Relaxed structures: P6/mmm SrPd5(10-10) on R-3m KLuS2(10-14)

6 cells of SrPd5(10-10) on 4 of KLuS2(10-14), with [0001] along [20-2-1]; the film is strained by −2.6% and −2.8% in the plane and +3.2% along its normal. The learned potential PET-MAD placed the film on the substrate, for up to three pairs of terminations. DFT then relaxed up to 6 Å on each side of the interface, with the rest of the substrate held and the rest of the film rigid, and the same atoms of each slab alone.

The interface (28 K, 28 Lu, 90 Pd, 56 S and 18 Sr atoms), relaxed in r2SCAN+rVV10:
220
Lattice="0 8.5538 0 -15.7127 0 0 0 0 46.08" pbc="T T F"
S -13.745 0.157 6.879
S -9.817 0.157 6.879
S -5.889 0.157 6.879
S -1.961 0.157 6.879
K -15.706 6.213 6.88
K -11.777 6.213 6.88
K -7.849 6.213 6.88
K -3.921 6.213 6.88
Lu -11.784 1.848 7.3
Lu -7.856 1.848 7.3
Lu -3.927 1.848 7.3
Lu 0.001 1.848 7.3
S -13.745 3.73 7.257
S -9.817 3.73 7.257
S -5.889 3.73 7.257
S -1.961 3.73 7.257
S -15.711 1.951 9.876
S -11.783 1.951 9.876
S -7.854 1.951 9.876
S -3.926 1.951 9.876
Lu -13.748 3.833 9.942
Lu -9.82 3.833 9.942
Lu -5.892 3.833 9.942
Lu -1.964 3.833 9.942
K -13.746 8.043 9.936
K -9.818 8.043 9.936
K -5.89 8.043 9.936
K -1.961 8.043 9.936
S -11.784 5.646 10.125
S -7.855 5.646 10.125
S -3.927 5.646 10.125
S 0.001 5.646 10.125
S -13.749 3.783 12.652
S -9.82 3.783 12.652
S -5.892 3.783 12.652
S -1.964 3.783 12.652
K -11.784 1.338 12.845
K -7.856 1.338 12.845
K -3.928 1.338 12.845
K 0 1.338 12.845
Lu -11.784 5.615 12.845
Lu -7.856 5.615 12.845
Lu -3.928 5.615 12.845
Lu 0 5.615 12.845
S -13.749 7.447 13.036
S -9.82 7.447 13.036
S -5.892 7.447 13.036
S -1.964 7.447 13.036
S -11.784 5.587 15.537
S -7.856 5.587 15.537
S -3.928 5.587 15.537
S 0 5.587 15.537
K -13.749 3.142 15.729
K -9.82 3.142 15.729
K -5.892 3.142 15.729
K -1.964 3.142 15.729
Lu -13.749 7.419 15.729
Lu -9.82 7.419 15.729
Lu -5.892 7.419 15.729
Lu -1.964 7.419 15.729
S -11.784 0.697 15.921
S -7.856 0.697 15.921
S -3.928 0.697 15.921
S 0 0.697 15.921
S -13.749 7.391 18.421
S -9.82 7.391 18.421
S -5.892 7.391 18.421
S -1.964 7.391 18.421
Lu -11.784 0.669 18.613
Lu -7.856 0.669 18.613
Lu -3.928 0.669 18.613
Lu 0 0.669 18.613
K -11.784 4.946 18.613
K -7.856 4.946 18.613
K -3.928 4.946 18.613
K 0 4.946 18.613
S -13.749 2.501 18.805
S -9.82 2.501 18.805
S -5.892 2.501 18.805
S -1.964 2.501 18.805
S -7.856 0.633 21.248
S -11.782 0.63 21.276
S -3.934 0.625 21.3
S 0.001 0.629 21.299
Lu -13.748 2.456 21.493
Lu -9.829 2.47 21.473
Lu -5.89 2.457 21.493
Lu -1.963 2.458 21.497
K -13.76 6.736 21.494
K -9.827 6.725 21.476
K -5.882 6.727 21.548
K -1.958 6.73 21.476
S -7.843 4.291 21.64
S -11.785 4.29 21.696
S -15.704 4.261 21.768
S -3.949 4.27 21.782
K -7.907 0.022 24.137
S -9.808 2.415 24.125
S -1.949 2.355 24.141
S -13.723 2.37 24.177
S -5.945 2.38 24.21
Lu -7.909 4.23 24.288
K -11.65 8.543 24.291
Lu -11.714 4.241 24.391
S -1.948 5.955 24.413
K -4.045 8.518 24.416
Lu -15.683 4.166 24.517
Lu -3.958 4.173 24.513
S -13.741 6 24.49
K -15.689 8.486 24.468
S -9.752 6.075 24.568
S -5.969 5.997 24.757
Pd -7.423 2.212 26.321
Pd -7.862 6.549 26.284
Pd -12.842 2.205 26.373
Pd -2.402 2.198 26.427
Pd -12.698 6.559 26.477
Pd -2.537 6.581 26.529
Pd -6.152 4.516 26.884
Pd -14.138 4.418 27.148
Pd -1.047 4.437 27.159
Pd -14.142 0.072 27.342
Pd -8.912 0.21 27.308
Pd -11.532 4.329 27.263
Pd -8.828 4.27 27.272
Pd -6.306 8.527 27.285
Pd -1.089 0.071 27.416
Pd -11.576 0.155 27.448
Pd -3.587 4.344 27.402
Pd -3.642 0.149 27.526
Pd -15.469 2.273 27.84
Pd -10.19 6.504 27.825
Pd -5.094 2.271 27.857
Pd -10.239 2.267 28.116
Pd -15.439 6.499 28.101
Pd -4.916 6.495 28.139
Sr -7.593 2.224 29.634
Pd -15.461 4.305 29.623
Pd -5.095 4.299 29.63
Sr -7.643 6.485 29.579
Pd -10.195 0.039 29.685
Pd -15.443 0.166 29.687
Pd -5.071 0.164 29.7
Sr -2.365 2.242 29.672
Sr -12.909 2.253 29.655
Pd -10.226 4.439 29.653
Sr -12.812 6.5 29.666
Sr -2.334 6.512 29.732
Pd -10.238 2.241 31.219
Pd -15.444 6.498 31.213
Pd -5.013 6.495 31.194
Pd -15.48 2.241 31.337
Pd -4.99 2.242 31.322
Pd -10.22 6.505 31.321
Pd -14.161 0.095 32.064
Pd -11.541 0.093 32.071
Pd -8.923 0.095 32.064
Pd -6.303 0.093 32.071
Pd -3.685 0.095 32.064
Pd -1.066 0.093 32.071
Pd -14.161 4.372 32.064
Pd -11.541 4.37 32.071
Pd -8.923 4.372 32.064
Pd -6.303 4.37 32.071
Pd -3.685 4.372 32.064
Pd -1.066 4.37 32.071
Pd -12.856 2.233 32.877
Pd -7.618 2.233 32.877
Pd -2.381 2.233 32.877
Pd -12.856 6.51 32.877
Pd -7.618 6.51 32.877
Pd -2.381 6.51 32.877
Sr -15.474 2.242 34.447
Sr -10.236 2.242 34.447
Sr -4.999 2.242 34.447
Sr -15.474 6.519 34.447
Sr -10.236 6.519 34.447
Sr -4.999 6.519 34.447
Pd -12.852 0.095 34.456
Pd -7.615 0.095 34.456
Pd -2.377 0.095 34.456
Pd -12.852 4.372 34.456
Pd -7.615 4.372 34.456
Pd -2.377 4.372 34.456
Pd -12.854 2.233 36.02
Pd -7.617 2.233 36.02
Pd -2.379 2.233 36.02
Pd -12.854 6.51 36.02
Pd -7.617 6.51 36.02
Pd -2.379 6.51 36.02
Pd -14.164 0.095 36.85
Pd -11.545 0.095 36.855
Pd -8.926 0.095 36.85
Pd -6.307 0.095 36.855
Pd -3.689 0.095 36.85
Pd -1.07 0.095 36.855
Pd -14.164 4.372 36.85
Pd -11.545 4.372 36.855
Pd -8.926 4.372 36.85
Pd -6.307 4.372 36.855
Pd -3.689 4.372 36.85
Pd -1.07 4.372 36.855
Pd -15.474 2.234 37.663
Pd -10.237 2.234 37.663
Pd -4.999 2.234 37.663
Pd -15.474 6.511 37.663
Pd -10.237 6.511 37.663
Pd -4.999 6.511 37.663
Sr -12.852 2.238 39.135
Sr -7.614 2.238 39.135
Sr -2.377 2.238 39.135
Sr -12.852 6.515 39.135
Sr -7.614 6.515 39.135
Sr -2.377 6.515 39.135
Pd -15.472 0.097 39.251
Pd -10.235 0.097 39.251
Pd -4.997 0.097 39.251
Pd -15.472 4.374 39.251
Pd -10.235 4.374 39.251
Pd -4.997 4.374 39.251

The strained slab of P6/mmm SrPd5(10-10) alone (90 Pd and 18 Sr atoms), relaxed in r2SCAN+rVV10:
108
Lattice="0 8.5538 0 -15.7127 0 0 0 0 25.92" pbc="T T F"
Pd -12.85 2.228 6.708
Pd -7.611 2.228 6.656
Pd -2.359 2.228 6.684
Pd -12.861 6.505 6.66
Pd -7.62 6.505 6.71
Pd -2.4 6.505 6.681
Pd -14.152 0.087 7.369
Pd -11.555 0.072 7.367
Pd -8.914 0.108 7.369
Pd -6.317 0.095 7.368
Pd -3.676 0.098 7.371
Pd -1.081 0.079 7.37
Pd -8.914 4.348 7.369
Pd -14.152 4.369 7.37
Pd -11.555 4.384 7.368
Pd -6.317 4.361 7.368
Pd -3.676 4.358 7.372
Pd -1.08 4.377 7.369
Pd -15.476 2.228 8.041
Pd -4.998 6.505 8.041
Pd -10.263 2.228 8.059
Pd -4.998 2.228 8.066
Pd -15.469 6.505 8.064
Pd -10.207 6.505 8.055
Pd -15.473 0.091 9.727
Pd -10.235 0.088 9.726
Pd -4.998 0.087 9.727
Sr -12.86 2.227 9.735
Sr -7.621 2.225 9.717
Sr -2.374 2.226 9.726
Pd -15.473 4.365 9.727
Pd -10.235 4.367 9.727
Pd -4.998 4.368 9.727
Sr -12.847 6.504 9.718
Sr -7.609 6.504 9.736
Sr -2.382 6.503 9.725
Pd -15.473 2.228 11.331
Pd -10.233 2.228 11.329
Pd -4.998 2.228 11.327
Pd -15.471 6.505 11.327
Pd -10.235 6.505 11.33
Pd -4.995 6.505 11.331
Pd -14.16 0.09 12.119
Pd -11.54 0.088 12.126
Pd -8.922 0.09 12.119
Pd -6.303 0.088 12.126
Pd -3.685 0.09 12.119
Pd -1.065 0.088 12.126
Pd -14.16 4.367 12.119
Pd -11.54 4.365 12.126
Pd -8.922 4.367 12.119
Pd -6.303 4.365 12.126
Pd -3.685 4.367 12.119
Pd -1.065 4.365 12.126
Pd -12.855 2.229 12.932
Pd -7.618 2.229 12.932
Pd -2.38 2.229 12.932
Pd -12.855 6.506 12.932
Pd -7.618 6.506 12.932
Pd -2.38 6.506 12.932
Pd -12.852 0.091 14.511
Pd -7.614 0.091 14.511
Pd -2.377 0.091 14.511
Sr -15.473 2.237 14.501
Sr -10.236 2.237 14.501
Sr -4.998 2.237 14.501
Pd -12.852 4.368 14.511
Pd -7.614 4.368 14.511
Pd -2.377 4.368 14.511
Sr -15.473 6.514 14.501
Sr -10.236 6.514 14.501
Sr -4.998 6.514 14.501
Pd -12.854 2.228 16.075
Pd -7.617 2.228 16.075
Pd -2.379 2.228 16.075
Pd -12.854 6.505 16.075
Pd -7.617 6.505 16.075
Pd -2.379 6.505 16.075
Pd -14.163 0.09 16.905
Pd -11.544 0.09 16.91
Pd -8.926 0.09 16.905
Pd -6.307 0.09 16.91
Pd -3.688 0.09 16.905
Pd -1.069 0.09 16.91
Pd -14.163 4.367 16.905
Pd -11.544 4.367 16.91
Pd -8.926 4.367 16.905
Pd -6.307 4.367 16.91
Pd -3.688 4.367 16.905
Pd -1.069 4.367 16.91
Pd -15.474 2.229 17.718
Pd -10.236 2.229 17.718
Pd -4.998 2.229 17.718
Pd -15.474 6.506 17.718
Pd -10.236 6.506 17.718
Pd -4.998 6.506 17.718
Sr -12.851 2.233 19.189
Sr -7.614 2.233 19.189
Sr -2.376 2.233 19.189
Sr -12.851 6.51 19.189
Sr -7.614 6.51 19.189
Sr -2.376 6.51 19.189
Pd -15.472 0.092 19.305
Pd -10.234 0.092 19.305
Pd -4.997 0.092 19.305
Pd -15.472 4.369 19.305
Pd -10.234 4.369 19.305
Pd -4.997 4.369 19.305

The interface (28 K, 28 Lu, 90 Pd, 56 S and 18 Sr atoms), relaxed in r2SCAN+rVV10:
220
Lattice="0 8.5538 0 -15.7127 0 0 0 0 46.08" pbc="T T F"
S -13.745 0.157 6.591
S -9.817 0.157 6.591
S -5.889 0.157 6.591
S -1.961 0.157 6.591
K -15.706 6.213 6.591
K -11.777 6.213 6.591
K -7.849 6.213 6.591
K -3.921 6.213 6.591
Lu -11.784 1.848 7.012
Lu -7.856 1.848 7.012
Lu -3.927 1.848 7.012
Lu 0.001 1.848 7.012
S -13.745 3.73 6.968
S -9.817 3.73 6.968
S -5.889 3.73 6.968
S -1.961 3.73 6.968
S -15.711 1.951 9.588
S -11.783 1.951 9.588
S -7.854 1.951 9.588
S -3.926 1.951 9.588
K -13.746 8.043 9.648
K -9.818 8.043 9.648
K -5.89 8.043 9.648
K -1.961 8.043 9.648
Lu -13.748 3.833 9.654
Lu -9.82 3.833 9.654
Lu -5.892 3.833 9.654
Lu -1.964 3.833 9.654
S -11.784 5.646 9.837
S -7.855 5.646 9.837
S -3.927 5.646 9.837
S 0.001 5.646 9.837
S -13.749 3.783 12.364
S -9.82 3.783 12.364
S -5.892 3.783 12.364
S -1.964 3.783 12.364
K -11.784 1.338 12.556
K -7.856 1.338 12.556
K -3.928 1.338 12.556
K 0 1.338 12.556
Lu -11.784 5.615 12.556
Lu -7.856 5.615 12.556
Lu -3.928 5.615 12.556
Lu 0 5.615 12.556
S -13.749 7.447 12.748
S -9.82 7.447 12.748
S -5.892 7.447 12.748
S -1.964 7.447 12.748
S -11.784 5.587 15.249
S -7.856 5.587 15.249
S -3.928 5.587 15.249
S 0 5.587 15.249
K -13.749 3.142 15.44
K -9.82 3.142 15.44
K -5.892 3.142 15.44
K -1.964 3.142 15.44
Lu -13.749 7.419 15.44
Lu -9.82 7.419 15.44
Lu -5.892 7.419 15.44
Lu -1.964 7.419 15.44
S -11.784 0.697 15.632
S -7.856 0.697 15.632
S -3.928 0.697 15.632
S 0 0.697 15.632
S -13.749 7.391 18.133
S -9.82 7.391 18.133
S -5.892 7.391 18.133
S -1.964 7.391 18.133
Lu -11.784 0.669 18.325
Lu -7.856 0.669 18.325
Lu -3.928 0.669 18.325
Lu 0 0.669 18.325
K -11.784 4.946 18.325
K -7.856 4.946 18.325
K -3.928 4.946 18.325
K 0 4.946 18.325
S -13.749 2.501 18.517
S -9.82 2.501 18.517
S -5.892 2.501 18.517
S -1.964 2.501 18.517
S -0.003 0.636 21.002
S -11.783 0.655 21.014
S -7.86 0.666 21.028
S -3.936 0.656 21.016
Lu -13.742 2.455 21.189
Lu -9.811 2.495 21.236
Lu -5.909 2.496 21.237
Lu -1.978 2.456 21.192
K -9.806 6.748 21.2
K -5.914 6.747 21.199
K -13.725 6.779 21.235
K -1.997 6.777 21.239
S -0.003 4.345 21.293
S -11.826 4.309 21.37
S -7.862 4.292 21.442
S -3.896 4.306 21.379
Lu 0 4.331 23.835
S -13.838 2.465 23.883
S -1.878 2.465 23.89
K -11.874 0.044 24.049
K -0.001 0.046 24.022
S -9.904 2.497 23.962
S -5.834 2.493 23.963
Lu -11.876 4.335 24.014
Lu -3.856 4.326 24.033
K -7.868 0.01 24.089
K -3.851 0.038 24.053
Lu -7.87 4.363 24.224
S -9.923 6.109 24.207
S -5.813 6.105 24.201
S -1.895 6.045 24.522
S -13.832 6.057 24.516
Pd -13.188 4.752 26.56
Pd -2.621 4.761 26.57
Pd -13.225 0.361 26.789
Pd -2.605 0.358 26.802
Pd -7.913 4.617 26.822
Pd -7.922 0.409 26.92
Sr -0.069 2.442 26.978
Sr -10.444 2.464 26.989
Sr -5.386 2.463 26.988
Sr -10.516 6.746 27.03
Sr -5.305 6.743 27.034
Sr -0.05 6.759 26.993
Pd -13.142 2.577 28.256
Pd -2.701 2.578 28.261
Pd -7.917 2.547 28.517
Pd -13.162 6.829 28.466
Pd -7.914 6.806 28.459
Pd -2.654 6.829 28.477
Pd -14.46 4.664 29.142
Pd -11.835 4.666 29.103
Pd -3.994 4.673 29.107
Pd -14.454 0.445 29.224
Pd -11.844 0.44 29.184
Pd -3.983 0.435 29.192
Pd -1.373 0.451 29.229
Pd -1.369 4.658 29.15
Pd -9.222 0.386 29.299
Pd -6.605 0.387 29.291
Pd -9.224 4.694 29.267
Pd -6.605 4.693 29.265
Pd -10.535 2.554 30.097
Pd -5.291 2.554 30.094
Pd -0.051 2.565 30.099
Pd -10.588 6.814 30.11
Pd -5.248 6.815 30.115
Pd -0.062 6.814 30.055
Pd -10.564 0.413 31.645
Pd -5.271 0.415 31.645
Pd -0.057 0.408 31.63
Sr -13.153 2.564 31.613
Sr -2.674 2.564 31.612
Pd -10.576 4.685 31.637
Pd -5.257 4.684 31.637
Pd -0.057 4.698 31.62
Sr -13.172 6.833 31.647
Sr -7.914 2.555 31.682
Sr -7.917 6.826 31.658
Sr -2.66 6.833 31.651
Pd -10.535 2.552 33.238
Pd -5.297 2.552 33.238
Pd -0.06 2.552 33.238
Pd -10.535 6.829 33.238
Pd -5.297 6.829 33.238
Pd -0.06 6.829 33.238
Pd -14.459 0.414 34.046
Pd -9.222 0.414 34.046
Pd -3.984 0.414 34.046
Pd -14.459 4.691 34.046
Pd -9.222 4.691 34.046
Pd -3.984 4.691 34.046
Pd -11.839 0.412 34.053
Pd -6.602 0.412 34.053
Pd -1.364 0.412 34.053
Pd -11.839 4.689 34.053
Pd -6.602 4.689 34.053
Pd -1.364 4.689 34.053
Pd -13.154 2.551 34.838
Pd -7.917 2.551 34.838
Pd -2.679 2.551 34.838
Pd -13.154 6.828 34.838
Pd -7.917 6.828 34.838
Pd -2.679 6.828 34.838
Pd -13.15 0.414 36.422
Pd -7.913 0.414 36.422
Pd -2.675 0.414 36.422
Pd -13.15 4.691 36.422
Pd -7.913 4.691 36.422
Pd -2.675 4.691 36.422
Sr -10.537 2.555 36.451
Sr -5.299 2.555 36.451
Sr -0.062 2.555 36.451
Sr -10.537 6.832 36.451
Sr -5.299 6.832 36.451
Sr -0.062 6.832 36.451
Pd -13.152 2.552 38.101
Pd -7.914 2.552 38.101
Pd -2.677 2.552 38.101
Pd -13.152 6.829 38.101
Pd -7.914 6.829 38.101
Pd -2.677 6.829 38.101
Pd -14.474 0.414 38.797
Pd -11.828 0.412 38.794
Pd -9.236 0.414 38.797
Pd -6.591 0.412 38.794
Pd -3.999 0.414 38.797
Pd -1.353 0.412 38.794
Pd -14.474 4.691 38.797
Pd -11.828 4.689 38.794
Pd -9.236 4.691 38.797
Pd -6.591 4.689 38.794
Pd -3.999 4.691 38.797
Pd -1.353 4.689 38.794
Pd -10.534 2.551 39.523
Pd -5.297 2.551 39.523
Pd -0.059 2.551 39.523
Pd -10.534 6.828 39.523
Pd -5.297 6.828 39.523
Pd -0.059 6.828 39.523

The strained slab of P6/mmm SrPd5(10-10) alone (90 Pd and 18 Sr atoms), relaxed in r2SCAN+rVV10:
108
Lattice="0 8.5538 0 -15.7127 0 0 0 0 25.92" pbc="T T F"
Pd -13.164 0.418 6.591
Pd -7.926 0.42 6.589
Pd -2.688 0.428 6.59
Pd -13.159 4.703 6.59
Pd -7.923 4.7 6.589
Pd -2.683 4.692 6.59
Sr -10.542 2.567 6.732
Sr -5.303 2.56 6.735
Sr -0.068 2.558 6.735
Sr -10.54 6.843 6.735
Sr -5.301 6.837 6.733
Sr -0.061 6.836 6.733
Pd -13.16 2.56 8.196
Pd -7.927 2.56 8.197
Pd -2.687 2.56 8.21
Pd -13.158 6.837 8.208
Pd -7.918 6.837 8.203
Pd -2.681 6.837 8.193
Pd -14.465 0.423 9.002
Pd -11.849 0.424 8.995
Pd -9.228 0.42 9.001
Pd -6.612 0.425 8.993
Pd -3.99 0.417 9.002
Pd -1.374 0.42 8.994
Pd -14.467 4.696 8.998
Pd -11.851 4.696 8.998
Pd -9.23 4.7 8.998
Pd -6.614 4.695 8.996
Pd -3.992 4.702 8.998
Pd -1.377 4.7 8.998
Pd -10.538 2.56 9.855
Pd -5.298 2.56 9.854
Pd -0.069 2.56 9.855
Pd -10.544 6.837 9.854
Pd -5.31 6.837 9.854
Pd -0.064 6.837 9.854
Pd -10.542 0.421 11.41
Pd -5.305 0.421 11.41
Pd -0.067 0.421 11.41
Sr -13.16 2.562 11.421
Sr -7.921 2.564 11.422
Sr -2.685 2.562 11.426
Pd -10.541 4.698 11.41
Pd -5.304 4.698 11.409
Pd -0.066 4.698 11.41
Sr -13.16 6.84 11.426
Sr -7.924 6.84 11.424
Sr -2.686 6.84 11.42
Pd -10.543 2.559 13.008
Pd -5.305 2.559 13.008
Pd -0.068 2.559 13.008
Pd -10.543 6.836 13.008
Pd -5.305 6.836 13.008
Pd -0.068 6.836 13.008
Pd -14.467 0.421 13.816
Pd -11.847 0.419 13.823
Pd -9.229 0.421 13.816
Pd -6.61 0.419 13.823
Pd -3.992 0.421 13.816
Pd -1.372 0.419 13.823
Pd -14.467 4.698 13.816
Pd -11.847 4.696 13.823
Pd -9.229 4.698 13.816
Pd -6.61 4.696 13.823
Pd -3.992 4.698 13.816
Pd -1.372 4.696 13.823
Pd -13.162 2.559 14.607
Pd -7.925 2.559 14.607
Pd -2.687 2.559 14.607
Pd -13.162 6.836 14.607
Pd -7.925 6.836 14.607
Pd -2.687 6.836 14.607
Pd -13.158 0.421 16.192
Pd -7.921 0.421 16.192
Pd -2.683 0.421 16.192
Sr -10.545 2.562 16.221
Sr -5.307 2.562 16.221
Sr -0.07 2.562 16.221
Pd -13.158 4.698 16.192
Pd -7.921 4.698 16.192
Pd -2.683 4.698 16.192
Sr -10.545 6.839 16.221
Sr -5.307 6.839 16.221
Sr -0.07 6.839 16.221
Pd -13.16 2.559 17.871
Pd -7.922 2.559 17.871
Pd -2.685 2.559 17.871
Pd -13.16 6.836 17.871
Pd -7.922 6.836 17.871
Pd -2.685 6.836 17.871
Pd -14.482 0.421 18.567
Pd -11.836 0.42 18.564
Pd -9.244 0.421 18.567
Pd -6.599 0.42 18.564
Pd -4.007 0.421 18.567
Pd -1.361 0.42 18.564
Pd -14.482 4.698 18.567
Pd -11.836 4.697 18.564
Pd -9.244 4.698 18.567
Pd -6.599 4.697 18.564
Pd -4.007 4.698 18.567
Pd -1.361 4.697 18.564
Pd -10.542 2.558 19.293
Pd -5.305 2.558 19.293
Pd -0.067 2.558 19.293
Pd -10.542 6.835 19.293
Pd -5.305 6.835 19.293
Pd -0.067 6.835 19.293
